Relaxed crystal structures

PdTi2O6 (P42/mnm), relaxed in r2SCAN+U:
{"group": "P4_2/mnm", "cell": {"a": 4.582, "c": 9.041}, "sites": [["Pd", "2a", 0, 0, 0], ["Ti", "4e", 0, 0, 0.3333], ["O", "4f", 0.307, 0.307, 0], ["O", "8j", 0.3049, 0.3049, 0.3292]]}
